Relaxed surfaces of Sc4AsS2 (Cmcm)

Miller indices refer to the conventional cell with roughly a = 3.7 Å, b = 12.0 Å, c = 12.2 Å. A slab's termination, or an adsorbate's site, needn't be the most stable one. Unless it was free, the lattice is the bulk crystal's, which may come from another functional.

A (130) slab (8 As, 16 S and 32 Sc atoms), relaxed in r2SCAN with the first 24 atoms held:
56
Lattice="8.1596 0 0 0 12.1384 0 0 0 24.8444" pbc="T T F"
Sc 5.505 7.545 10.555
Sc 5.505 10.663 10.555
S 3.061 6.812 10.81
S 3.061 11.395 10.81
Sc 0.617 0 11.066
Sc 0.617 6.069 11.066
S 6.333 0.743 11.322
S 6.333 5.326 11.322
Sc 3.889 1.476 11.578
Sc 3.889 4.593 11.578
As 1.559 3.035 11.94
Sc 7.032 3.035 11.97
As 5.32 9.104 12.905
Sc 8.007 9.104 12.874
Sc 2.991 7.545 13.267
Sc 2.991 10.663 13.267
S 0.547 6.812 13.522
S 0.547 11.395 13.522
Sc 6.263 0 13.778
Sc 6.263 6.069 13.778
S 3.819 0.743 14.034
S 3.819 5.326 14.034
Sc 1.375 1.476 14.29
Sc 1.375 4.593 14.29
As 2.103 9.104 7.425
Sc 4.743 9.104 7.689
S 5.498 6.744 7.925
S 5.498 11.464 7.925
Sc 7.971 7.602 8.047
Sc 7.971 10.606 8.047
S 0.647 0.796 8.424
S 0.647 5.273 8.424
Sc 3.082 0.031 8.488
Sc 3.082 6.038 8.488
Sc 6.379 1.448 8.954
As 4.047 3.035 9.023
Sc 6.379 4.621 8.954
Sc 1.317 3.035 9.307
Sc 2.388 9.104 10.136
As 7.838 9.104 10.268
As 7.201 3.035 14.577
Sc 4.491 3.035 14.709
Sc 5.563 9.104 15.538
As 2.833 9.104 15.821
Sc 0.5 7.517 15.89
Sc 0.5 10.69 15.89
Sc 3.797 6.101 16.357
S 6.233 6.865 16.42
S 6.233 11.342 16.42
Sc 3.797 12.107 16.357
Sc 7.068 1.533 16.797
Sc 7.068 4.537 16.797
S 1.381 0.675 16.92
S 1.381 5.394 16.92
Sc 2.136 3.035 17.155
As 4.776 3.035 17.419

A (023) slab (16 As, 32 S and 64 Sc atoms), relaxed in r2SCAN with the first 46 atoms held:
112
Lattice="3.6981 0 0 0 43.3406 0 0 0 28.3072" pbc="T T F"
Sc 1.849 11.363 11.887
Sc 0 33.033 11.887
S 0 13.114 12.187
S 1.849 34.785 12.187
S 0 2.482 12.324
S 1.849 24.152 12.324
As 0 9.279 12.36
As 1.849 30.949 12.36
Sc 1.849 14.871 12.478
Sc 0 36.541 12.478
S 1.849 5.59 12.632
As 0 20.463 12.596
S 0 27.261 12.632
As 1.849 42.134 12.596
S 0 16.628 12.769
S 1.849 38.298 12.769
Sc 1.849 18.379 13.068
Sc 0 40.049 13.068
Sc 0 0.408 13.688
Sc 1.849 22.079 13.688
Sc 1.849 3.412 13.837
Sc 0 25.082 13.837
Sc 0 6.514 14.154
Sc 1.849 28.185 14.154
Sc 1.849 9.617 14.47
Sc 0 31.287 14.47
Sc 0 12.621 14.619
Sc 1.849 34.291 14.619
Sc 0 16.32 15.239
Sc 1.849 37.99 15.239
S 1.849 18.071 15.539
S 0 39.742 15.539
S 1.849 7.439 15.676
As 1.849 14.236 15.711
S 0 29.109 15.676
As 0 35.906 15.711
Sc 0 19.828 15.83
Sc 1.849 41.498 15.83
As 0 3.75 15.948
As 1.849 25.42 15.948
S 0 10.547 15.984
S 1.849 32.218 15.984
S 1.849 21.585 16.12
S 0 43.255 16.12
Sc 1.849 1.666 16.42
Sc 0 23.336 16.42
Sc 0 21.634 7.825
Sc 1.849 43.334 7.773
Sc 0 2.744 7.94
Sc 1.849 24.409 7.951
Sc 0 39.396 7.996
Sc 0 6.471 8.633
S 1.849 8.214 8.593
Sc 1.849 28.147 8.632
S 0 29.89 8.596
S 1.849 40.929 8.763
S 0 19.313 8.855
As 1.849 4.373 9.088
As 0 26.043 9.084
S 0 0.676 9.323
S 1.849 11.66 9.281
S 1.849 22.349 9.342
S 0 33.341 9.277
Sc 0 9.815 9.55
Sc 1.849 31.495 9.55
As 0 37.091 9.557
Sc 0 13.456 9.735
As 1.849 15.378 9.689
Sc 1.849 35.116 9.727
Sc 0 17.17 10.266
Sc 1.849 20.128 10.434
Sc 1.849 38.842 10.383
Sc 0 41.786 10.409
Sc 1.849 1.874 10.606
Sc 0 23.557 10.611
Sc 0 4.67 11.123
Sc 1.849 26.342 11.121
Sc 1.849 7.641 11.176
Sc 0 29.317 11.179
Sc 1.849 5.383 17.128
Sc 0 27.059 17.131
Sc 0 8.358 17.187
Sc 1.849 30.029 17.184
Sc 1.849 11.143 17.697
Sc 0 32.826 17.701
Sc 0 14.571 17.873
Sc 1.849 36.254 17.899
Sc 0 39.198 17.924
Sc 1.849 17.529 18.041
As 0 19.321 18.618
Sc 1.849 21.243 18.573
Sc 0 42.924 18.58
Sc 0 3.204 18.757
Sc 1.849 24.885 18.757
As 1.849 40.949 18.751
S 1.849 1.358 19.031
S 0 12.35 18.965
S 0 23.04 19.027
S 1.849 34.024 18.985
As 1.849 8.657 19.223
As 0 30.327 19.219
S 1.849 15.386 19.452
S 0 37.111 19.544
S 1.849 4.81 19.711
Sc 0 6.553 19.675
S 0 26.485 19.714
Sc 1.849 28.228 19.674
Sc 1.849 38.644 20.311
Sc 0 10.29 20.356
Sc 1.849 31.955 20.368
Sc 1.849 13.065 20.483
Sc 0 34.706 20.534

A (001) slab (4 As, 8 S and 16 Sc atoms), relaxed in r2SCAN with the first 8 atoms held:
28
Lattice="3.6981 0 0 0 11.9678 0 0 0 27.0384" pbc="T T F"
Sc 0 3.237 11.96
Sc 1.849 9.221 11.96
Sc 1.849 0.665 13.519
As 1.849 4.699 13.519
Sc 0 6.649 13.519
As 0 10.683 13.519
Sc 0 3.237 15.078
Sc 1.849 9.221 15.078
Sc 1.849 11.349 7.514
As 0 1.19 7.829
Sc 1.849 2.735 9.014
Sc 0 8.866 8.951
S 0 4.462 9.615
S 1.849 10.357 9.776
Sc 0 0.033 10.396
Sc 1.849 5.789 10.881
S 1.849 1.623 11.236
S 0 7.598 11.151
S 0 7.607 15.802
S 1.849 1.614 15.887
Sc 0 11.773 16.158
Sc 1.849 6.017 16.643
S 0 4.373 17.262
S 1.849 10.446 17.424
Sc 0 8.718 18.024
Sc 1.849 2.882 18.088
As 1.849 7.174 19.209
Sc 0 5.365 19.524

A (131) slab (8 As, 16 S and 32 Sc atoms), relaxed in r2SCAN with the first 17 atoms held:
56
Lattice="8.1596 0 0 2.5142 12.4377 0 0 0 25.2056" pbc="T T F"
Sc 5.505 8.743 10.82
S 3.061 9.403 11.229
Sc 8.777 10.072 11.641
S 6.333 10.742 12.053
Sc 3.889 11.401 12.462
Sc 8.007 6.716 12.744
Sc 2.991 5.11 12.787
As 5.32 6.71 12.773
S 8.706 4.339 12.876
Sc 6.263 3.558 12.964
Sc 1.375 2.006 13.142
S 3.819 2.777 13.052
Sc 4.518 0.399 13.185
As 7.205 0.406 13.155
Sc 2.991 8.152 13.467
S 8.706 8.811 13.876
Sc 6.263 9.481 14.288
S 8.877 3.871 7.523
S 5.596 5.435 7.459
As 2.11 8.115 7.459
Sc 4.766 7.778 7.706
As 4.115 1.849 7.838
Sc 8.077 6.258 7.77
Sc 3.195 4.467 7.87
Sc 6.439 3.132 8.002
Sc 1.54 1.576 8.088
Sc 7.912 9.244 8.291
S 5.469 10.065 8.423
Sc 2.97 10.415 8.928
S 8.8 11.315 9.29
Sc 6.397 12.028 9.732
Sc 5.545 5.684 10.146
Sc 2.399 7.284 10.064
As 7.847 7.445 10.225
Sc 8.904 3.908 10.292
S 3.1 4.917 10.293
Sc 7.072 0.929 10.489
Sc 3.945 2.604 10.526
S 6.401 3.348 10.464
As 1.627 1.113 10.62
S 3.795 10.192 14.677
Sc 9.48 10.836 15.092
Sc 8.731 4.576 15.345
Sc 5.571 6.201 15.35
Sc 3.909 2.936 15.52
Sc 7.163 1.545 15.603
Sc 4.735 12.307 15.631
S 6.299 3.859 15.676
As 2.834 6.225 15.651
S 1.449 2.267 15.889
As 4.803 0.422 16.097
Sc 8.624 7.69 16.06
S 6.198 8.183 16.743
Sc 3.688 8.749 16.671
Sc 7.17 10.462 17.208
S 9.556 9.611 17.447
